Relaxed surfaces of HfLuAu4 (P4/mmm)

Miller indices refer to the conventional cell with roughly a = 3.6 Å, c = 8.8 Å. A slab's termination, or an adsorbate's site, needn't be the most stable one. Unless it was free, the lattice is the bulk crystal's, which may come from another functional.

A (110) slab (20 Au, 5 Hf and 5 Lu atoms), relaxed in r2SCAN:
30
Lattice="5.0818 0 0 0 8.8228 0 0 0 25.4037" pbc="T T F"
Au 0 2.9 7.539
Lu 2.541 4.411 7.486
Au 0 5.922 7.539
Au 2.541 1.413 7.695
Au 2.541 7.41 7.695
Hf 0 0 7.759
Hf 2.541 0 10.146
Lu 0 4.411 10.064
Au 0 1.426 10.206
Au 2.541 2.948 10.151
Au 2.541 5.875 10.151
Au 0 7.396 10.206
Hf 0 0 12.702
Au 2.541 1.428 12.702
Au 0 2.933 12.702
Lu 2.541 4.411 12.702
Au 0 5.889 12.702
Au 2.541 7.395 12.702
Au 0 1.426 15.197
Au 0 7.396 15.197
Hf 2.541 0 15.258
Au 2.541 2.948 15.253
Lu 0 4.411 15.34
Au 2.541 5.875 15.253
Hf 0 0 17.645
Au 2.541 1.413 17.709
Au 2.541 7.41 17.709
Au 0 2.9 17.865
Lu 2.541 4.411 17.918
Au 0 5.922 17.865

A (111) slab (20 Au, 5 Hf and 5 Lu atoms), relaxed in r2SCAN with the first 12 atoms held:
30
Lattice="5.0818 0 0 2.5409 9.1814 0 0 0 27.0385" pbc="T T F"
Au 2.541 0.682 11.26
Lu 5.082 2.13 11.677
Au 2.541 3.577 12.093
Au 5.082 5 12.503
Hf 2.541 6.369 12.898
Au 5.082 7.737 13.292
Au 2.541 9.161 13.702
Lu 2.541 1.426 14.118
Au 5.082 2.873 14.535
Au 2.541 4.297 14.945
Hf 5.082 5.665 15.339
Au 2.541 7.034 15.733
Au 5.08 6.412 7.892
Hf 2.539 7.847 8.22
Au 5.08 9.171 8.423
Au 5.078 1.402 8.767
Lu 2.538 2.833 9.151
Au 5.079 4.194 9.582
Au 2.54 5.673 9.928
Hf 5.08 7.032 10.479
Au 2.54 8.392 10.917
Au 5.081 8.516 16.162
Lu 5.082 0.723 16.571
Au 2.541 2.174 17.215
Au 5.082 3.632 17.41
Hf 2.54 4.995 17.681
Au 5.08 6.342 18.1
Au 2.539 7.638 18.714
Lu 5.08 9.101 19.035
Au 5.081 1.384 19.205

A (112) slab (20 Au, 5 Hf and 5 Lu atoms), relaxed in r2SCAN:
30
Lattice="5.0818 0 0 0 10.1817 0 0 0 25.5504" pbc="T T F"
Au 0 2.52 7.815
Au 0 7.656 7.887
Lu 2.541 3.888 8.34
Hf 2.541 8.956 8.598
Au 0 0.018 9
Au 0 5.148 9.032
Au 2.541 1.339 9.685
Au 2.541 6.443 9.752
Lu 0 2.565 10.567
Hf 0 7.63 10.579
Au 2.541 3.884 11.263
Au 2.541 8.867 11.348
Au 0 10.171 12.034
Au 0 5.141 12.063
Lu 2.541 1.286 12.775
Hf 2.541 6.377 12.775
Au 0 2.583 13.516
Au 0 7.613 13.487
Au 2.541 3.887 14.203
Au 2.541 8.87 14.287
Lu 0 0.007 14.983
Hf 0 5.124 14.972
Au 2.541 6.311 15.799
Au 2.541 1.233 15.865
Au 0 7.606 16.518
Au 0 2.555 16.55
Hf 2.541 3.798 16.952
Lu 2.541 8.866 17.211
Au 0 0.052 17.735
Au 0 5.098 17.663

A (210) slab (56 Au, 14 Hf and 14 Lu atoms), relaxed in r2SCAN:
84
Lattice="8.8228 0 0 0 16.0702 0 0 0 26.4891" pbc="T T F"
Au 1.187 8.529 7.708
Lu 4.324 8.52 7.669
Au 1.192 0.548 7.839
Au 5.911 14.341 8.401
Au 2.98 14.363 8.385
Au 2.873 6.26 8.456
Au 5.963 6.338 8.469
Hf 8.811 6.306 8.673
Hf 8.807 14.381 8.708
Lu 4.426 3.973 9.178
Lu 4.433 12.048 9.199
Au 1.412 3.97 9.343
Au 1.416 12.045 9.302
Au 7.401 11.999 9.293
Au 7.395 3.97 9.37
Au 5.937 9.585 9.722
Au 2.921 9.66 9.849
Au 2.948 1.615 9.949
Au 5.902 1.595 9.937
Hf 8.812 9.646 9.888
Hf 8.804 1.62 10.003
Lu 4.419 15.275 10.719
Lu 4.413 7.215 10.805
Au 1.435 7.247 10.918
Au 7.403 7.295 10.863
Au 1.446 15.248 10.943
Au 7.389 15.323 10.851
Au 2.945 4.825 11.706
Hf 8.818 4.814 11.689
Au 5.882 4.853 11.721
Au 2.963 12.838 11.669
Hf 8.821 12.82 11.653
Au 5.894 12.867 11.69
Lu 4.423 10.407 12.349
Au 1.412 2.399 12.418
Lu 4.416 2.376 12.374
Au 1.422 10.412 12.362
Au 7.392 10.402 12.388
Au 7.397 2.402 12.481
Hf 0 0 13.245
Hf 0 8.035 13.245
Au 5.894 8.027 13.228
Au 5.878 16.063 13.23
Au 2.945 0.007 13.259
Au 2.929 8.043 13.261
Au 1.426 13.669 14.008
Au 1.431 5.668 14.102
Lu 4.399 5.663 14.14
Au 7.4 5.658 14.127
Lu 4.407 13.695 14.115
Au 7.411 13.671 14.071
Au 2.928 3.203 14.799
Au 5.86 3.232 14.82
Hf 0.002 3.251 14.836
Au 2.94 11.217 14.768
Au 5.878 11.245 14.783
Hf 0.005 11.256 14.801
Au 7.376 0.823 15.546
Au 1.433 0.747 15.638
Au 1.42 8.775 15.626
Au 7.388 8.823 15.572
Lu 4.41 8.855 15.685
Lu 4.404 0.796 15.77
Hf 0.019 14.45 16.486
Au 5.875 14.455 16.54
Hf 0.011 6.424 16.601
Au 5.902 6.41 16.641
Au 2.92 14.475 16.552
Au 2.886 6.485 16.767
Au 1.428 12.1 17.119
Au 7.411 12.1 17.146
Au 7.407 4.025 17.187
Au 1.421 4.071 17.196
Lu 4.39 4.022 17.29
Lu 4.397 12.097 17.311
Hf 0.015 1.689 17.781
Hf 0.012 9.764 17.816
Au 2.86 9.732 18.02
Au 5.95 9.81 18.034
Au 2.912 1.729 18.088
Au 5.843 1.708 18.104
Au 7.631 15.522 18.65
Au 7.636 7.541 18.781
Lu 4.499 7.551 18.82
